Relaxed structures: P-3m1 Ti2O(01-11) on P41212 MgAs4(103)

8 cells of Ti2O(01-11) on 1 of MgAs4(103), with [1-213] along [010]; the film is strained by −0.2% and −4.6% in the plane and +1.5% along its normal. The learned potential PET-MAD placed the film on the substrate, for up to three pairs of terminations. DFT then relaxed up to 6 Å on each side of the interface, with the rest of the substrate held and the rest of the film rigid, and the same atoms of each slab alone.

The interface (96 As, 24 Mg, 48 O and 96 Ti atoms), relaxed in r2SCAN+rVV10:
264
Lattice="5.4005 0 0 0 22.6622 0 0 0 50.4" pbc="T T F"
As 2.782 16.488 7.659
As 3.075 12.935 7.934
As 4.472 14.957 8.037
As 3.591 18.64 8.04
As 4.81 11.225 8.077
As 3.206 22.645 8.059
As 2.389 2.162 8.543
As 2.865 6.36 8.561
Mg 3.621 8.895 8.886
Mg 1.749 20.587 9.117
As 0.123 18.441 9.427
Mg 4.145 4.204 9.526
As 5.04 22.511 9.689
Mg 0.949 15.83 9.816
As 0.529 2.094 10.022
As 1.105 6.03 10.129
As 2.076 13.365 10.123
As 0.266 11.731 10.284
As 1.655 9.722 10.488
As 5.314 8.077 10.682
As 2.676 20.332 11.537
As 3.059 16.806 11.739
As 4.528 18.8 11.662
As 3.682 22.507 11.761
As 4.817 15.145 11.901
As 3.204 3.825 11.954
Mg 3.723 12.685 12.197
As 2.324 6.035 12.322
Mg 1.604 1.761 12.625
As 2.822 10.158 12.559
Mg 4.334 7.981 13.185
As 0.124 22.25 13.288
As 5.04 3.716 13.511
Mg 1.066 19.718 13.582
As 0.538 5.922 13.942
As 2.162 17.253 13.942
As 0.946 9.928 14.046
As 0.361 15.625 14.077
As 1.754 13.585 14.169
As 5.277 12.079 14.423
As 2.577 1.518 15.176
As 4.455 0.012 15.43
As 3.061 20.635 15.522
As 3.646 3.669 15.553
As 3.238 7.676 15.657
As 4.862 19.007 15.657
Mg 3.766 16.542 16.017
As 2.34 9.882 16.088
As 2.824 14.01 16.311
Mg 1.634 5.617 16.414
Mg 4.334 11.842 16.961
As 0.124 3.448 17.064
As 5.04 7.577 17.288
Mg 1.066 0.917 17.358
As 0.538 9.783 17.718
As 2.162 21.114 17.718
As 0.946 13.789 17.822
As 1.754 17.446 17.945
As 0.361 19.486 17.853
As 5.277 15.94 18.2
As 2.577 5.379 18.952
As 4.455 3.873 19.206
As 3.061 1.833 19.298
As 3.646 7.53 19.329
As 4.862 0.206 19.433
As 3.238 11.536 19.433
Mg 3.766 20.403 19.793
As 2.34 13.742 19.864
As 2.824 17.871 20.087
Mg 1.634 9.478 20.19
Mg 4.334 15.703 20.737
As 0.124 7.309 20.84
Mg 1.066 4.777 21.134
As 5.04 11.438 21.064
As 2.162 2.313 21.494
As 0.538 13.644 21.494
As 0.361 0.685 21.629
As 0.946 17.65 21.598
As 1.754 21.307 21.721
As 5.277 19.801 21.976
As 2.577 9.24 22.728
As 4.455 7.734 22.982
As 3.061 5.694 23.075
As 3.646 11.391 23.105
As 4.862 4.067 23.209
As 3.238 15.397 23.21
Mg 3.766 1.602 23.569
As 2.34 17.603 23.64
As 2.824 21.732 23.863
Mg 1.634 13.339 23.966
Mg 4.294 19.573 24.502
As 0.133 11.134 24.585
Mg 0.978 8.585 24.845
As 5.032 15.313 24.875
As 0.492 17.54 25.208
As 2.104 6.151 25.26
As 0.312 4.513 25.448
As 0.987 21.45 25.389
As 5.376 0.964 25.619
As 1.813 2.539 25.617
As 2.662 13.172 26.428
As 4.477 11.554 26.706
As 2.986 9.549 26.792
As 4.703 7.825 26.882
As 3.732 15.333 26.984
As 3.354 19.251 27.193
Mg 3.54 5.434 27.388
As 2.342 21.445 27.462
Mg 1.606 17.291 27.554
As 2.816 2.854 27.846
Mg 4.275 0.709 27.935
Mg 1.019 12.629 28.471
As 0.228 15.273 28.625
As 0.041 8.809 28.913
As 2.322 9.746 29.201
As 4.891 18.89 29.186
As 0.363 21.472 29.185
As 0.964 1.829 29.282
As 1.636 5.746 29.315
As 3.531 12.83 29.587
Ti 0.463 17.179 30.793
Ti 2.53 3.136 30.996
Ti 1.185 20.001 31.045
Ti 1.878 0.214 31.061
Ti 1.305 7.989 31.117
Ti 3.962 8.774 31.057
Ti 5.188 14.413 31.058
O 3.558 1.334 31.209
O 4.243 4.196 31.245
Ti 3.261 5.986 31.179
O 2.912 21.117 31.224
Ti 4.634 11.513 31.309
O 1.55 15.505 31.293
O 2.196 18.254 31.251
O 4.942 6.986 31.427
Ti 2.057 10.934 31.403
O 0.861 12.66 31.372
Ti 5.278 2.414 31.487
Ti 0.577 5.194 31.469
O 0.297 9.822 31.479
Ti 3.961 19.332 31.498
Ti 4.617 22.227 31.507
Ti 2.561 13.784 31.581
Ti 3.319 16.514 31.559
Ti 3.277 1.414 33.344
Ti 1.896 18.411 33.323
Ti 2.601 21.232 33.344
Ti 3.956 4.239 33.4
Ti 1.212 15.617 33.367
Ti 4.643 7.092 33.46
O 1.023 8.114 33.535
Ti 5.322 9.897 33.486
Ti 0.573 12.77 33.459
O 5.056 2.446 33.554
O 0.339 5.283 33.559
O 1.687 10.953 33.565
O 2.344 13.792 33.615
O 3.009 16.627 33.58
O 3.692 19.44 33.565
O 4.378 22.277 33.556
Ti 0.762 0.647 33.712
Ti 1.436 3.484 33.695
Ti 2.098 6.346 33.688
Ti 2.781 9.139 33.655
Ti 3.453 11.977 33.746
Ti 4.814 17.643 33.719
Ti 0.083 20.467 33.72
Ti 4.12 14.814 33.758
Ti 3.376 19.557 35.649
Ti 4.736 2.552 35.666
Ti 0.016 5.384 35.689
Ti 0.697 8.216 35.713
Ti 1.365 11.05 35.7
Ti 2.031 13.895 35.695
Ti 2.706 16.731 35.657
Ti 4.053 22.387 35.655
O 0.427 0.751 35.829
O 1.107 3.581 35.823
O 1.784 6.413 35.83
O 2.459 9.248 35.823
O 4.477 17.753 35.838
O 5.153 20.582 35.832
O 3.131 12.085 35.856
O 3.803 14.917 35.854
Ti 2.2 1.777 35.994
Ti 2.875 4.609 35.994
Ti 3.55 7.442 35.994
Ti 4.225 10.275 35.994
Ti 4.9 13.108 35.994
Ti 0.175 15.941 35.994
Ti 0.85 18.773 35.994
Ti 1.525 21.606 35.994
Ti 0.11 0.868 37.968
Ti 0.785 3.701 37.968
Ti 1.46 6.534 37.968
Ti 2.135 9.366 37.968
Ti 2.81 12.199 37.968
Ti 3.485 15.032 37.968
Ti 4.16 17.865 37.968
Ti 4.835 20.698 37.968
O 1.88 1.873 38.124
O 2.555 4.706 38.124
O 3.23 7.539 38.124
O 3.905 10.371 38.124
O 4.58 13.204 38.124
O 5.255 16.037 38.124
O 0.529 18.87 38.124
O 1.205 21.703 38.124
Ti 2.979 0.072 38.276
Ti 3.654 2.905 38.276
Ti 4.329 5.737 38.276
Ti 5.004 8.57 38.276
Ti 0.279 11.403 38.276
Ti 0.954 14.236 38.276
Ti 1.629 17.068 38.276
Ti 2.304 19.901 38.276
Ti 1.56 1.976 40.228
Ti 2.235 4.809 40.228
Ti 2.91 7.641 40.228
Ti 3.585 10.474 40.228
Ti 4.26 13.307 40.228
Ti 4.935 16.14 40.228
Ti 0.21 18.972 40.228
Ti 0.885 21.805 40.228
O 2.635 0.18 40.38
O 3.31 3.013 40.38
O 3.985 5.846 40.38
O 4.66 8.679 40.38
O 5.335 11.512 40.38
O 0.61 14.344 40.38
O 1.285 17.177 40.38
O 1.96 20.01 40.38
Ti 4.4 1.218 40.566
Ti 5.075 4.051 40.566
Ti 0.349 6.884 40.566
Ti 1.024 9.717 40.566
Ti 1.699 12.55 40.566
Ti 2.374 15.382 40.566
Ti 3.05 18.215 40.566
Ti 3.725 21.048 40.566
Ti 2.445 0.242 42.457
Ti 3.12 3.075 42.457
Ti 3.795 5.907 42.457
Ti 4.47 8.74 42.457
Ti 5.145 11.573 42.457
Ti 0.42 14.406 42.457
Ti 1.095 17.238 42.457
Ti 1.77 20.071 42.457
Ti 0.486 2.344 42.73
Ti 1.162 5.177 42.73
Ti 1.837 8.009 42.73
Ti 2.512 10.842 42.73
Ti 3.187 13.675 42.73
Ti 3.862 16.508 42.73
Ti 4.537 19.34 42.73
Ti 5.212 22.173 42.73
O 4.194 1.278 42.817
O 4.869 4.111 42.817
O 0.144 6.944 42.817
O 0.819 9.777 42.817
O 1.494 12.61 42.817
O 2.169 15.442 42.817
O 2.844 18.275 42.817
O 3.519 21.108 42.817

The slab of P41212 MgAs4(103) alone (96 As and 24 Mg atoms), relaxed in r2SCAN+rVV10:
120
Lattice="5.4005 0 0 0 22.6622 0 0 0 35.84" pbc="T T F"
As 2.782 16.488 7.023
As 3.075 12.935 7.298
As 4.81 11.225 7.441
As 4.472 14.957 7.401
As 3.591 18.64 7.404
As 3.206 22.645 7.423
As 2.389 2.162 7.907
As 2.865 6.36 7.925
Mg 3.621 8.895 8.251
Mg 1.749 20.587 8.481
As 0.123 18.441 8.791
Mg 4.145 4.204 8.89
As 5.04 22.511 9.054
Mg 0.949 15.83 9.18
As 0.529 2.094 9.386
As 1.105 6.03 9.493
As 2.076 13.365 9.487
As 0.266 11.731 9.648
As 1.655 9.722 9.852
As 5.314 8.077 10.046
As 2.676 20.332 10.902
As 4.528 18.8 11.026
As 3.059 16.806 11.103
As 3.682 22.507 11.125
As 3.204 3.825 11.318
As 4.817 15.145 11.265
Mg 3.723 12.685 11.561
As 2.324 6.035 11.686
As 2.822 10.158 11.924
Mg 1.604 1.761 11.989
Mg 4.334 7.981 12.549
As 0.124 22.25 12.652
As 5.04 3.716 12.876
Mg 1.066 19.718 12.946
As 0.538 5.922 13.306
As 2.162 17.253 13.306
As 0.946 9.928 13.41
As 0.361 15.625 13.441
As 1.754 13.585 13.533
As 5.277 12.079 13.788
As 2.577 1.518 14.54
As 4.455 0.012 14.794
As 3.646 3.669 14.917
As 3.061 20.635 14.887
As 3.238 7.676 15.021
As 4.862 19.007 15.021
Mg 3.766 16.542 15.381
As 2.34 9.882 15.452
As 2.824 14.01 15.675
Mg 1.634 5.617 15.778
Mg 4.334 11.842 16.325
As 0.124 3.448 16.428
Mg 1.066 0.917 16.722
As 5.04 7.577 16.652
As 0.538 9.783 17.082
As 2.162 21.114 17.082
As 0.946 13.789 17.186
As 0.361 19.486 17.217
As 1.754 17.446 17.309
As 5.277 15.94 17.564
As 2.577 5.379 18.316
As 4.455 3.873 18.57
As 3.061 1.833 18.663
As 3.646 7.53 18.693
As 4.862 0.206 18.797
As 3.238 11.536 18.798
As 2.34 13.742 19.228
Mg 3.766 20.403 19.157
As 2.824 17.871 19.451
Mg 1.634 9.478 19.555
Mg 4.334 15.703 20.101
As 0.124 7.309 20.204
As 5.04 11.438 20.428
Mg 1.066 4.777 20.499
As 2.162 2.313 20.859
As 0.538 13.644 20.858
As 0.361 0.685 20.993
As 0.946 17.65 20.963
As 1.754 21.307 21.085
As 5.277 19.801 21.34
As 2.577 9.24 22.092
As 4.455 7.734 22.347
As 3.061 5.694 22.439
As 3.646 11.391 22.469
As 4.862 4.067 22.573
As 3.238 15.397 22.574
Mg 3.766 1.602 22.933
As 2.34 17.603 23.004
As 2.824 21.732 23.228
Mg 1.634 13.339 23.331
Mg 4.3 19.559 23.86
As 0.118 11.156 23.967
As 5.029 15.29 24.207
Mg 1.023 8.63 24.327
As 2.147 6.172 24.634
As 0.496 17.507 24.572
As 0.366 4.525 24.778
As 0.98 21.49 24.765
As 1.815 2.526 24.885
As 5.354 0.994 25.007
As 2.599 13.201 25.853
As 4.361 11.576 26.05
As 2.942 9.588 26.273
As 4.781 7.969 26.418
As 3.811 15.245 26.391
As 3.176 19.22 26.57
Mg 3.727 5.48 26.707
Mg 1.569 16.936 26.935
As 2.312 21.503 26.874
As 2.794 2.9 27.118
Mg 4.509 0.879 27.48
Mg 0.918 12.361 27.719
As 5.237 19.216 27.711
As 0.148 14.944 27.996
As 1.701 6.346 28.419
As 2.131 10.061 28.51
As 0.482 21.373 28.49
As 0.927 2.674 28.61
As 0.335 8.377 28.634
As 0.042 4.828 28.944

The strained slab of P-3m1 Ti2O(01-11) alone (48 O and 96 Ti atoms), relaxed in r2SCAN+rVV10:
144
Lattice="5.4005 0 0 0 22.6622 0 0 0 25.6" pbc="T T F"
O 3.568 1.322 6.923
O 4.243 4.155 6.923
O 4.918 6.988 6.923
O 0.193 9.82 6.923
O 0.868 12.653 6.923
O 1.543 15.486 6.923
O 2.218 18.319 6.923
O 2.893 21.152 6.923
Ti 1.852 0.255 7.021
Ti 2.527 3.087 7.021
Ti 3.202 5.92 7.021
Ti 3.877 8.753 7.021
Ti 4.552 11.585 7.021
Ti 5.227 14.418 7.021
Ti 0.502 17.251 7.021
Ti 1.177 20.084 7.021
Ti 5.281 2.38 7.336
Ti 0.555 5.212 7.336
Ti 1.23 8.045 7.336
Ti 1.905 10.878 7.336
Ti 2.58 13.711 7.336
Ti 3.256 16.543 7.336
Ti 3.931 19.376 7.336
Ti 4.606 22.209 7.336
Ti 3.35 1.403 9.193
Ti 4.025 4.235 9.193
Ti 4.7 7.068 9.193
Ti 5.375 9.901 9.193
Ti 0.649 12.734 9.193
Ti 1.324 15.566 9.193
Ti 2 18.399 9.193
Ti 2.675 21.232 9.193
O 5.108 2.447 9.405
O 0.382 5.28 9.405
O 1.058 8.113 9.405
O 1.733 10.946 9.405
O 2.408 13.779 9.405
O 3.083 16.611 9.405
O 3.758 19.444 9.405
O 4.433 22.277 9.405
Ti 0.808 0.652 9.546
Ti 1.483 3.485 9.546
Ti 2.158 6.318 9.546
Ti 2.833 9.151 9.546
Ti 3.508 11.984 9.546
Ti 4.183 14.816 9.546
Ti 4.858 17.649 9.546
Ti 0.133 20.482 9.546
Ti 4.771 2.558 11.494
Ti 0.045 5.391 11.494
Ti 0.72 8.224 11.494
Ti 1.395 11.057 11.494
Ti 2.07 13.889 11.494
Ti 2.745 16.722 11.494
Ti 3.421 19.555 11.494
Ti 4.096 22.388 11.494
O 0.47 0.75 11.657
O 1.145 3.583 11.657
O 1.821 6.416 11.657
O 2.495 9.249 11.657
O 3.171 12.081 11.657
O 3.846 14.914 11.657
O 4.521 17.747 11.657
O 5.196 20.58 11.657
Ti 2.243 1.774 11.807
Ti 2.918 4.607 11.807
Ti 3.593 7.44 11.807
Ti 4.269 10.273 11.807
Ti 4.944 13.105 11.807
Ti 0.218 15.938 11.807
Ti 0.893 18.771 11.807
Ti 1.568 21.604 11.807
Ti 0.154 0.866 13.781
Ti 0.829 3.698 13.781
Ti 1.504 6.531 13.781
Ti 2.179 9.364 13.781
Ti 2.854 12.197 13.781
Ti 3.529 15.029 13.781
Ti 4.204 17.862 13.781
Ti 4.879 20.695 13.781
O 1.923 1.871 13.938
O 2.598 4.703 13.938
O 3.273 7.536 13.938
O 3.948 10.369 13.938
O 4.623 13.202 13.938
O 5.299 16.034 13.938
O 0.573 18.867 13.938
O 1.248 21.7 13.938
Ti 3.023 0.069 14.089
Ti 3.698 2.902 14.089
Ti 4.373 5.735 14.089
Ti 5.048 8.568 14.089
Ti 0.322 11.4 14.089
Ti 0.997 14.233 14.089
Ti 1.673 17.066 14.089
Ti 2.348 19.899 14.089
Ti 1.603 1.973 16.041
Ti 2.279 4.806 16.041
Ti 2.954 7.639 16.041
Ti 3.629 10.472 16.041
Ti 4.304 13.304 16.041
Ti 4.979 16.137 16.041
Ti 0.253 18.97 16.041
Ti 0.928 21.803 16.041
O 2.679 0.178 16.193
O 3.354 3.011 16.193
O 4.029 5.843 16.193
O 4.704 8.676 16.193
O 5.379 11.509 16.193
O 0.653 14.342 16.193
O 1.328 17.174 16.193
O 2.004 20.007 16.193
Ti 4.443 1.216 16.379
Ti 5.118 4.049 16.379
Ti 0.393 6.881 16.379
Ti 1.068 9.714 16.379
Ti 1.743 12.547 16.379
Ti 2.418 15.38 16.379
Ti 3.093 18.212 16.379
Ti 3.768 21.045 16.379
Ti 2.489 0.239 18.27
Ti 3.164 3.072 18.27
Ti 3.839 5.905 18.27
Ti 4.514 8.738 18.27
Ti 5.189 11.57 18.27
Ti 0.464 14.403 18.27
Ti 1.139 17.236 18.27
Ti 1.814 20.069 18.27
Ti 0.53 2.341 18.543
Ti 1.205 5.174 18.543
Ti 1.88 8.007 18.543
Ti 2.555 10.84 18.543
Ti 3.23 13.672 18.543
Ti 3.905 16.505 18.543
Ti 4.58 19.338 18.543
Ti 5.256 22.171 18.543
O 4.237 1.276 18.63
O 4.913 4.109 18.63
O 0.187 6.942 18.63
O 0.862 9.774 18.63
O 1.537 12.607 18.63
O 2.212 15.44 18.63
O 2.887 18.273 18.63
O 3.562 21.105 18.63

The interface (96 As, 24 Mg, 48 O and 96 Ti atoms), relaxed in r2SCAN+rVV10:
264
Lattice="5.4005 0 0 0 22.6622 0 0 0 50.4" pbc="T T F"
As 1.636 2.958 6.858
As 1.744 5.447 6.955
As 5.091 4.253 7.395
As 2.862 12.7 8.279
As 3.184 22.542 8.458
As 4.628 11.218 8.558
As 2.414 2.11 9.064
As 2.765 6.189 9.086
Mg 3.554 8.75 9.308
As 0.03 18.384 9.655
Mg 1.513 20.619 9.697
Mg 4.323 4.029 9.927
As 4.935 22.468 10.132
As 2.07 13.465 10.408
As 0.527 1.971 10.57
Mg 1.09 16.15 10.556
As 0.955 6.01 10.686
As 0.218 11.796 10.705
As 1.629 9.77 10.876
As 5.285 8.143 11.146
As 4.646 18.792 11.907
As 2.699 20.279 11.975
As 3.152 16.83 12.202
As 3.65 22.461 12.24
As 4.836 15.113 12.344
As 3.225 3.824 12.357
Mg 3.676 12.701 12.629
As 2.334 6.024 12.75
As 2.802 10.166 12.962
Mg 1.628 1.733 13.053
Mg 4.334 7.981 13.618
As 0.124 22.25 13.722
As 5.04 3.716 13.945
Mg 1.066 19.718 14.016
As 0.538 5.922 14.375
As 2.162 17.253 14.376
As 0.946 9.928 14.48
As 0.361 15.625 14.51
As 1.754 13.585 14.603
As 5.277 12.079 14.857
As 2.577 1.518 15.609
As 4.455 0.012 15.864
As 3.646 3.669 15.986
As 3.061 20.635 15.956
As 3.238 7.676 16.091
As 4.862 19.007 16.09
As 2.34 9.882 16.521
Mg 3.766 16.542 16.451
As 2.824 14.01 16.745
Mg 1.634 5.617 16.848
Mg 4.334 11.842 17.395
As 0.124 3.448 17.498
As 5.04 7.577 17.721
Mg 1.066 0.917 17.792
As 0.538 9.783 18.151
As 2.162 21.114 18.152
As 0.946 13.789 18.256
As 0.361 19.486 18.286
As 1.754 17.446 18.379
As 5.277 15.94 18.633
As 2.577 5.379 19.385
As 4.455 3.873 19.64
As 3.061 1.833 19.732
As 3.646 7.53 19.762
As 4.862 0.206 19.867
As 3.238 11.536 19.867
Mg 3.766 20.403 20.227
As 2.34 13.742 20.297
As 2.824 17.871 20.521
Mg 1.634 9.478 20.624
Mg 4.334 15.703 21.171
As 0.124 7.309 21.274
As 5.04 11.438 21.497
Mg 1.066 4.777 21.568
As 2.162 2.313 21.928
As 0.538 13.644 21.927
As 0.946 17.65 22.032
As 0.361 0.685 22.062
As 1.754 21.307 22.155
As 5.277 19.801 22.409
As 2.577 9.24 23.161
As 4.455 7.734 23.416
As 3.061 5.694 23.508
As 3.646 11.391 23.539
As 4.862 4.067 23.643
As 3.238 15.397 23.643
Mg 3.766 1.602 24.003
As 2.34 17.603 24.073
As 2.824 21.732 24.297
Mg 1.634 13.339 24.4
Mg 4.289 19.583 24.851
As 0.115 11.082 25.054
As 5.024 15.287 25.283
Mg 1.275 8.648 25.551
As 0.455 17.531 25.623
As 0.491 4.418 25.836
As 2.227 6.116 25.773
As 0.908 21.578 25.754
As 0.001 1.127 26.085
As 1.978 2.534 26.139
As 2.64 13.038 26.778
As 4.327 11.347 27.149
As 3.611 15.197 27.296
As 3.222 19.373 27.291
Mg 3.964 5.105 27.628
As 3.02 9.329 27.716
As 2.372 21.618 27.709
As 4.806 7.734 27.761
Mg 1.66 16.997 27.857
Mg 0.702 12.772 28.437
Mg 4.295 0.89 28.483
As 5.122 19.377 28.9
As 0.022 15.181 29.051
As 0.543 21.65 29.357
As 4.506 3.086 29.983
As 0.479 7.803 30.051
As 1.285 10.976 30.171
As 2.72 17.217 30.248
As 2.36 14.335 30.26
As 3.403 20.209 30.355
Ti 2.896 1.538 31.801
Ti 5.009 9.924 31.758
Ti 3.552 4.354 31.898
Ti 4.254 7.117 31.858
Ti 0.38 12.79 31.857
Ti 1.012 15.691 31.896
Ti 2.115 21.437 31.881
O 2.556 6.065 32.02
Ti 1.638 18.575 31.953
O 1.155 0.513 32.084
O 1.84 3.291 32.081
O 3.282 8.89 32.059
O 4.058 11.701 32.111
Ti 4.791 22.011 32.085
Ti 0.105 2.199 32.197
Ti 0.738 5.08 32.165
O 4.797 14.502 32.209
Ti 3.688 16.197 32.213
O 5.385 17.388 32.166
O 0.527 20.242 32.21
Ti 1.54 7.854 32.266
Ti 2.302 10.66 32.335
Ti 4.293 19.055 32.306
Ti 3.032 13.433 32.361
Ti 1.505 0.331 34.181
Ti 2.185 3.15 34.169
Ti 2.874 5.983 34.174
Ti 3.6 8.793 34.17
Ti 4.322 11.6 34.191
Ti 5.004 14.449 34.237
Ti 0.234 17.297 34.246
Ti 0.868 20.16 34.242
O 0.395 2.129 34.286
O 1.096 4.942 34.278
O 1.8 7.766 34.347
O 3.87 16.258 34.345
O 5.131 21.956 34.272
O 2.519 10.588 34.383
O 3.219 13.419 34.404
O 4.497 19.111 34.366
Ti 4.027 1.08 34.451
Ti 4.715 3.925 34.479
Ti 0.014 6.737 34.484
Ti 0.724 9.563 34.506
Ti 1.432 12.394 34.528
Ti 2.111 15.227 34.503
Ti 2.746 18.037 34.487
Ti 3.375 20.906 34.45
Ti 0.756 2.006 36.443
Ti 1.44 4.83 36.447
Ti 2.121 7.657 36.454
Ti 2.802 10.488 36.464
Ti 3.484 13.327 36.484
Ti 4.149 16.167 36.488
Ti 4.814 19.006 36.485
Ti 0.082 21.843 36.467
O 4.392 0.977 36.595
O 5.071 3.803 36.605
O 0.349 6.633 36.614
O 1.028 9.464 36.623
O 1.71 12.295 36.633
O 2.385 15.129 36.625
O 3.053 17.97 36.621
O 3.723 20.806 36.597
Ti 3.308 2.775 36.776
Ti 3.983 5.608 36.776
Ti 4.658 8.441 36.776
Ti 5.333 11.273 36.776
Ti 0.608 14.106 36.776
Ti 1.283 16.939 36.776
Ti 1.958 19.772 36.776
Ti 2.633 22.605 36.776
Ti 4.723 0.851 38.749
Ti 5.398 3.684 38.749
Ti 0.672 6.516 38.749
Ti 1.347 9.349 38.749
Ti 2.022 12.182 38.749
Ti 2.698 15.015 38.749
Ti 3.373 17.848 38.749
Ti 4.048 20.68 38.749
O 3.628 2.679 38.906
O 4.303 5.512 38.906
O 4.978 8.344 38.906
O 0.253 11.177 38.906
O 0.928 14.01 38.906
O 1.603 16.843 38.906
O 2.278 19.675 38.906
O 2.953 22.508 38.906
Ti 1.854 1.647 39.057
Ti 2.529 4.48 39.057
Ti 3.204 7.313 39.057
Ti 3.879 10.146 39.057
Ti 4.554 12.978 39.057
Ti 5.229 15.811 39.057
Ti 0.504 18.644 39.057
Ti 1.179 21.477 39.057
Ti 3.948 2.576 41.009
Ti 4.623 5.409 41.009
Ti 5.298 8.242 41.009
Ti 0.573 11.074 41.009
Ti 1.248 13.907 41.009
Ti 1.923 16.74 41.009
Ti 2.598 19.573 41.009
Ti 3.273 22.405 41.009
O 2.198 1.539 41.161
O 2.873 4.371 41.161
O 3.548 7.204 41.161
O 4.223 10.037 41.161
O 4.898 12.87 41.161
O 0.173 15.702 41.161
O 0.848 18.535 41.161
O 1.523 21.368 41.161
Ti 0.433 0.501 41.347
Ti 1.108 3.333 41.347
Ti 1.783 6.166 41.347
Ti 2.458 8.999 41.347
Ti 3.133 11.832 41.347
Ti 3.808 14.665 41.347
Ti 4.484 17.497 41.347
Ti 5.159 20.33 41.347
Ti 2.388 1.477 43.238
Ti 3.063 4.31 43.238
Ti 3.738 7.143 43.238
Ti 4.413 9.976 43.238
Ti 5.088 12.808 43.238
Ti 0.363 15.641 43.238
Ti 1.038 18.474 43.238
Ti 1.713 21.307 43.238
Ti 5.021 2.208 43.511
Ti 0.296 5.041 43.511
Ti 0.971 7.874 43.511
Ti 1.646 10.706 43.511
Ti 2.321 13.539 43.511
Ti 2.996 16.372 43.511
Ti 3.671 19.205 43.511
Ti 4.346 22.037 43.511
O 0.639 0.441 43.598
O 1.314 3.273 43.598
O 1.989 6.106 43.598
O 2.664 8.939 43.598
O 3.339 11.772 43.598
O 4.014 14.604 43.598
O 4.689 17.437 43.598
O 5.364 20.27 43.598

The slab of P41212 MgAs4(103) alone (96 As and 24 Mg atoms), relaxed in r2SCAN+rVV10:
120
Lattice="5.4005 0 0 0 22.6622 0 0 0 38.4" pbc="T T F"
As 1.636 2.958 7.05
As 1.744 5.447 7.147
As 5.091 4.253 7.587
As 2.862 12.7 8.471
As 3.184 22.542 8.65
As 4.628 11.218 8.75
As 2.414 2.11 9.256
As 2.765 6.189 9.278
Mg 3.554 8.75 9.5
As 0.03 18.384 9.847
Mg 1.513 20.619 9.889
Mg 4.323 4.029 10.119
As 4.935 22.468 10.324
As 2.07 13.465 10.6
Mg 1.09 16.15 10.748
As 0.527 1.971 10.762
As 0.955 6.01 10.877
As 0.218 11.796 10.896
As 1.629 9.77 11.068
As 5.285 8.143 11.338
As 4.646 18.792 12.099
As 2.699 20.279 12.167
As 3.152 16.83 12.394
As 3.65 22.461 12.432
As 3.225 3.824 12.549
As 4.836 15.113 12.536
Mg 3.676 12.701 12.821
As 2.334 6.024 12.942
Mg 1.628 1.733 13.245
As 2.802 10.166 13.154
Mg 4.334 7.981 13.81
As 0.124 22.25 13.913
As 5.04 3.716 14.137
Mg 1.066 19.718 14.207
As 0.538 5.922 14.567
As 2.162 17.253 14.568
As 0.946 9.928 14.671
As 0.361 15.625 14.702
As 1.754 13.585 14.794
As 5.277 12.079 15.049
As 2.577 1.518 15.801
As 4.455 0.012 16.055
As 3.061 20.635 16.148
As 3.646 3.669 16.178
As 3.238 7.676 16.283
As 4.862 19.007 16.282
Mg 3.766 16.542 16.642
As 2.34 9.882 16.713
As 2.824 14.01 16.936
Mg 1.634 5.617 17.039
Mg 4.334 11.842 17.586
As 0.124 3.448 17.689
As 5.04 7.577 17.913
Mg 1.066 0.917 17.983
As 0.538 9.783 18.343
As 2.162 21.114 18.344
As 0.946 13.789 18.448
As 0.361 19.486 18.478
As 1.754 17.446 18.57
As 5.277 15.94 18.825
As 2.577 5.379 19.577
As 4.455 3.873 19.831
As 3.061 1.833 19.924
As 3.646 7.53 19.954
As 4.862 0.206 20.058
As 3.238 11.536 20.059
Mg 3.766 20.403 20.418
As 2.34 13.742 20.489
As 2.824 17.871 20.713
Mg 1.634 9.478 20.816
Mg 4.334 15.703 21.363
As 0.124 7.309 21.465
As 5.04 11.438 21.689
Mg 1.066 4.777 21.759
As 2.162 2.313 22.12
As 0.538 13.644 22.119
As 0.946 17.65 22.224
As 0.361 0.685 22.254
As 1.754 21.307 22.347
As 5.277 19.801 22.601
As 2.577 9.24 23.353
As 4.455 7.734 23.608
As 3.061 5.694 23.7
As 3.646 11.391 23.73
As 4.862 4.067 23.834
As 3.238 15.397 23.835
Mg 3.766 1.602 24.195
As 2.34 17.603 24.265
As 2.824 21.732 24.489
Mg 1.634 13.339 24.592
Mg 4.34 19.599 25.163
As 0.099 11.147 25.255
As 5.033 15.285 25.476
Mg 0.962 8.593 25.571
As 2.178 6.199 25.893
As 0.527 17.491 25.876
As 0.465 4.487 26.015
As 0.939 21.524 25.972
As 5.359 1.036 26.275
As 1.916 2.504 26.313
As 2.55 13.161 27.095
As 4.318 11.544 27.328
As 2.939 9.505 27.524
As 3.662 15.285 27.544
As 3.223 19.315 27.635
Mg 3.839 5.144 27.711
As 4.788 7.91 27.848
As 2.206 21.472 28.096
Mg 1.614 17.275 28.324
Mg 4.184 0.69 28.587
As 2.658 2.946 28.578
Mg 0.834 12.495 28.988
As 0.057 15.086 29.164
As 5.088 19.193 29.172
As 2.076 10.119 29.751
As 0.467 21.407 29.798
As 0.03 8.963 29.956
As 2.377 17.038 30.898
As 4.439 15.861 31.296
As 4.308 18.364 31.388
